Relaxed structures: SrPt4ZnSb

One point defect at a time was put into SrPt4ZnSb: Zn vacancy; Pt vacancy (4-fold site). The perfect cell has 42 atoms. Its lattice was held, and the atoms relaxed.

SrPt4ZnSb (P-1), relaxed in r2SCAN:
{"group": "P-1", "cell": {"a": 5.453, "b": 5.453, "c": 10.585, "alpha": 90.0, "beta": 104.93, "gamma": 120.0}, "sites": [["Pt", "2i", 0.1376, 0.6133, 0.2069], ["Pt", "2i", 0.3172, 0.9304, 0.7935], ["Pt", "2i", 0.3744, 0.1862, 0.5641], ["Pt", "2i", 0.4064, 0.476, 0.7932], ["Sb", "2i", 0.2095, 0.1045, 0.3144], ["Sr", "1a", 0, 0, 0], ["Sr", "1g", 0, 0.5, 0.5], ["Zn", "2i", 0.333, 0.6664, 0.9998]]}

SrPt4ZnSb (P-1), relaxed in PBEsol:
{"group": "P-1", "cell": {"a": 5.409, "b": 5.409, "c": 10.537, "alpha": 90.0, "beta": 104.87, "gamma": 120.0}, "sites": [["Pt", "2i", 0.1373, 0.5272, 0.2074], ["Pt", "2i", 0.3199, 0.3897, 0.7923], ["Pt", "2i", 0.377, 0.1868, 0.5651], ["Pt", "2i", 0.4031, 0.9301, 0.7928], ["Sb", "2i", 0.2094, 0.1046, 0.3145], ["Sr", "1a", 0, 0, 0], ["Sr", "1g", 0, 0.5, 0.5], ["Zn", "2i", 0.3332, 0.6663, 0.9999]]}

A neutral Zn vacancy in SrPt4ZnSb (P-1), 42-atom cell, relaxed in r2SCAN:
41
Lattice="8.1802 -4.7228 0 0 9.4457 0 -2.7267 1.5743 10.1054" pbc="T T T"
Zn 2.62 -1.506 0.001
Sr 5.458 -0.284 0.005
Sr 7.928 4.862 0.015
Pt 2.971 0.005 2.094
Pt 6.682 2.133 2.071
Pt 1.243 2.154 2.085
Pt 3.969 2.576 2.07
Pt 0.263 4.725 2.078
Pt 1.226 7.319 2.086
Pt 6.716 -2.158 2.195
Pt 5.678 4.707 2.182
Pt 3.96 6.895 2.198
Sb 0.001 0.017 3.167
Sb 5.449 0.005 3.162
Sb 2.727 4.708 3.156
Pt 2.748 1.599 4.407
Pt -0.007 6.299 4.396
Pt 5.45 6.282 4.451
Sr -0.02 3.153 5.043
Sr 5.476 3.157 5.04
Sr 2.725 7.857 5.041
Pt -0.004 0.021 5.69
Pt 5.448 0.045 5.686
Pt 2.728 4.632 5.679
Sb 2.725 1.566 6.941
Sb 0.011 6.292 6.933
Sb 5.445 -3.14 6.971
Pt 2.507 6.304 7.936
Pt 4.185 -0.98 7.969
Pt 1.488 -0.605 7.966
Pt -0.257 1.578 8.016
Pt 5.202 1.584 8.018
Pt 1.486 3.703 8.007
Pt 4.226 4.143 8.017
Pt -1.231 4.157 7.997
Pt -1.24 8.432 8.008
Zn -0.005 3.151 10.097
Zn 2.723 4.598 10.09
Zn -2.614 4.782 10.099
Sr 0.252 6.451 10.101
Zn -2.719 7.873 10.102

A neutral Zn vacancy in SrPt4ZnSb (P-1), 42-atom cell, relaxed in PBEsol:
41
Lattice="8.1128 -4.6839 0 0 9.3678 0 -2.7043 1.5613 10.064" pbc="T T T"
Sr 5.413 -0.252 0.004
Sr 7.889 4.807 0.013
Pt 2.932 0.001 2.089
Pt 1.239 2.149 2.085
Pt 6.639 2.138 2.075
Pt 3.945 2.541 2.075
Pt 0.237 4.683 2.08
Pt 1.232 7.238 2.083
Pt 6.663 -2.155 2.169
Pt 5.617 4.675 2.161
Pt 3.941 6.849 2.171
Sb 2.702 4.676 3.149
Sb 0 0.008 3.157
Sb 5.408 0.007 3.153
Pt 2.719 1.573 4.377
Pt 0 6.248 4.369
Pt 5.404 6.238 4.413
Sr -0.018 3.124 5.019
Sr 5.423 3.133 5.019
Sr 2.707 7.793 5.022
Pt 0.005 0.009 5.68
Pt 5.396 0.032 5.679
Pt 2.702 4.626 5.673
Sb 5.407 -3.114 6.934
Sb 2.697 1.556 6.909
Sb 0.009 6.237 6.903
Pt 4.141 -0.966 7.947
Pt 1.472 -0.613 7.945
Pt 2.499 6.258 7.923
Pt -0.23 1.565 7.973
Pt 5.175 1.569 7.977
Pt 1.463 3.696 7.968
Pt -1.234 4.103 7.958
Pt 4.18 4.097 7.974
Pt -1.239 8.378 7.966
Zn -0.086 0.054 10.061
Zn -0.004 3.125 10.057
Zn 2.701 4.582 10.052
Zn -2.612 4.732 10.058
Sr 0.222 6.38 10.062
Zn -2.698 7.808 10.061

A neutral Pt vacancy (4-fold site) in SrPt4ZnSb (P-1), 42-atom cell, relaxed in r2SCAN:
41
Lattice="8.1802 -4.7228 0 0 9.4457 0 -2.7267 1.5743 10.1054" pbc="T T T"
Zn 2.752 -1.567 0.004
Sr 5.458 0.004 0.011
Zn 2.725 1.579 0.019
Zn -0.002 3.121 0.004
Zn 5.431 3.167 0.004
Zn 5.451 6.292 0.004
Sr 0.002 9.439 0.007
Pt 6.688 -2.135 2.095
Pt 2.989 -0.006 2.113
Pt 1.223 2.137 2.115
Pt 6.706 2.161 2.053
Pt 3.964 2.594 2.118
Pt 0.231 4.73 2.053
Pt 5.708 4.722 2.101
Pt 3.959 6.865 2.096
Pt 1.243 7.281 2.057
Sb 5.488 0.043 3.181
Sb 2.676 4.735 3.172
Sb 0.014 9.394 3.181
Pt 5.452 -3.138 4.409
Pt 2.717 1.573 4.427
Sr -0.014 3.17 5.048
Sr 2.714 7.848 5.049
Sr 5.48 3.149 5.051
Pt 0.043 0.008 5.703
Pt 5.44 0.009 5.703
Pt 2.706 4.699 5.698
Sb 5.457 -3.149 6.935
Sb 2.726 1.578 6.948
Sb -0.001 6.287 6.858
Pt 4.213 -1.011 8.015
Pt 1.497 -0.577 8.019
Pt -0.249 1.578 8.026
Pt 5.212 1.573 8.018
Pt 1.48 3.72 8.026
Pt -1.231 4.156 8.026
Pt 4.212 4.153 8.014
Pt 2.463 6.3 8.014
Pt -1.227 8.434 8.012
Zn 5.458 3.151 10.073
Sr -0.007 6.299 10.096

A neutral Pt vacancy (4-fold site) in SrPt4ZnSb (P-1), 42-atom cell, relaxed in PBEsol:
41
Lattice="8.1128 -4.6839 0 0 9.3678 0 -2.7043 1.5613 10.064" pbc="T T T"
Zn 2.726 -1.556 0.004
Sr 5.413 0.004 0.009
Zn 2.704 1.57 0.018
Zn -0.001 3.098 0.004
Zn 5.388 3.142 0.003
Zn 5.403 6.237 0.006
Sr 0.002 9.362 0.009
Pt 6.643 -2.132 2.096
Pt 2.941 -0.006 2.11
Pt 1.224 2.14 2.112
Pt 6.658 2.15 2.058
Pt 3.944 2.553 2.114
Pt 0.219 4.692 2.058
Pt 5.644 4.68 2.103
Pt 3.933 6.824 2.096
Pt 1.236 7.211 2.063
Sb 5.43 0.033 3.168
Sb 2.668 4.689 3.158
Sb 0.013 9.331 3.17
Pt 5.404 -3.112 4.382
Pt 2.695 1.561 4.397
Sr 5.449 3.112 5.029
Sr -0.011 3.163 5.025
Sr 2.674 7.776 5.027
Pt 5.361 -0.016 5.69
Pt 0.04 0.05 5.691
Pt 2.726 4.641 5.684
Sb -0.003 6.238 6.812
Sb 5.412 -3.123 6.907
Sb 2.704 1.565 6.917
Pt 4.166 -0.99 7.984
Pt 1.475 -0.586 7.977
Pt -0.232 1.569 7.994
Pt 5.186 1.56 7.975
Pt 1.461 3.705 7.98
Pt -1.229 4.109 7.979
Pt 4.174 4.103 7.983
Pt 2.458 6.247 7.966
Pt -1.225 8.38 7.967
Sr -0.006 6.247 10.047
Zn -2.697 7.806 10.037
